Relaxed point defects in BiGeTe3 (R-3)

Each is one defect in a periodic cell, named by the atoms that it adds and removes. Nearby atoms may have rearranged, and its site needn't be the most stable one. Unless it was free, the lattice is the bulk crystal's, which may come from another functional.

One interstitial Te atom (Bi10Ge10Te31, charge -1, atomic moments summing to 0.6 μB), relaxed in r2SCAN+rVV10:
51
Lattice="0 -8.5005 -7.2266 11.0425 -6.3754 0 -3.6808 -10.6256 7.2266" pbc="T T T"
Ge -0.046 -8.532 -6.25
Te 9.748 -17.012 -5.473
Te 9.734 -12.811 -5.43
Te 2.182 -12.448 -5.351
Te 6.075 -10.822 -5.355
Te 2.423 -8.468 -5.384
Te 5.447 -13.911 -3.741
Te 8.611 -10.931 -2.446
Te 1.146 -6.46 -2.125
Te 4.701 -8.641 -1.997
Te 8.616 -19.017 -1.922
Te 4.841 -16.849 -1.919
Te 8.538 -14.947 -1.898
Te 1.377 -14.715 -1.891
Te 1.291 -10.532 -1.813
Te 4.854 -12.509 -1.338
Ge 3.665 -19.043 -1.22
Ge 0.045 -12.661 -1.054
Ge 3.594 -6.393 -1.068
Ge 7.463 -12.747 -1
Bi 7.481 -8.78 -0.624
Bi 0.001 -4.241 -0.174
Bi 0.013 -16.99 -0.067
Bi 7.332 -21.244 -0.037
Bi 7.345 -16.991 0.094
Bi -0.026 -8.407 0.066
Bi 3.66 -14.852 0.341
Bi 3.585 -10.325 0.477
Te 6.448 -6.641 1.134
Ge 3.599 -19.249 1.183
Ge -0.012 -12.731 1.353
Ge 7.529 -12.614 1.418
Ge 3.633 -6.188 1.46
Te 6.087 -19.244 2.016
Te -1.282 -14.897 1.981
Te 6.361 -10.344 1.993
Te 2.364 -17.148 2.118
Te -1.251 -10.573 2.097
Te 6.252 -14.759 2.174
Te -1.048 -6.228 2.189
Te 2.446 -12.714 2.306
Te 2.285 -8.358 2.307
Te 4.893 -16.996 4.807
Te -2.501 -12.8 5.025
Te 4.979 -12.543 5.008
Te 1.094 -14.923 5.056
Te 1.185 -10.557 5.162
Te -2.411 -8.451 5.151
Ge 7.344 -16.99 5.792
Bi 3.688 -14.867 6.805
Bi -0.051 -12.759 7.098

One interstitial Te atom (Bi10Ge10Te31, charge -3, atomic moments summing to 0.6 μB), relaxed in r2SCAN+rVV10:
51
Lattice="0 -8.5005 -7.2266 11.0425 -6.3754 0 -3.6808 -10.6256 7.2266" pbc="T T T"
Te 9.786 -16.831 -5.597
Te 9.861 -12.66 -5.459
Te 6.181 -10.458 -5.454
Te 2.46 -8.445 -5.436
Te 6.375 -14.88 -5.325
Te 3.413 -11.991 -4.951
Ge 0.018 -8.426 -4.22
Te 8.353 -10.531 -2.431
Te 8.676 -19.058 -2.151
Te 5.03 -16.92 -2.083
Te 1.332 -14.896 -1.976
Te 8.744 -14.831 -2.031
Te 4.982 -12.864 -1.97
Te 1.355 -10.64 -1.967
Te 1.241 -6.34 -1.95
Te 4.706 -8.352 -1.935
Ge 3.736 -19.035 -1.336
Ge 7.464 -12.68 -1.282
Ge 0.07 -12.754 -1.223
Ge 3.616 -6.217 -0.83
Bi -0.211 -3.951 -0.42
Bi 7.352 -8.318 -0.251
Bi 7.443 -21.282 -0.191
Bi -0.009 -16.978 -0.035
Bi 7.472 -17.003 -0.041
Bi 3.728 -14.908 0.064
Bi 3.835 -10.623 0.056
Bi 0.149 -8.499 0.065
Ge 3.801 -18.985 1.088
Ge 0.074 -12.811 1.198
Ge 7.415 -12.721 1.16
Ge 3.686 -6.149 1.667
Te 6.257 -19.041 1.947
Te -1.224 -14.92 1.96
Te 6.205 -14.882 1.965
Te -1.131 -10.671 2.043
Te 6.272 -10.563 2.005
Te 2.602 -8.677 1.984
Te 2.509 -16.963 2.052
Te 2.547 -12.826 2.066
Te 0.96 -4.902 2.192
Te -1.331 -6.822 2.253
Te 1.281 -10.435 4.952
Te 4.922 -12.712 5.082
Te -2.539 -12.571 5.112
Te 4.996 -16.901 5.166
Te 1.178 -14.886 5.179
Te -2.455 -8.569 5.283
Ge 7.32 -16.944 6.797
Bi 0.027 -12.549 6.921
Bi 3.7 -14.895 7.101
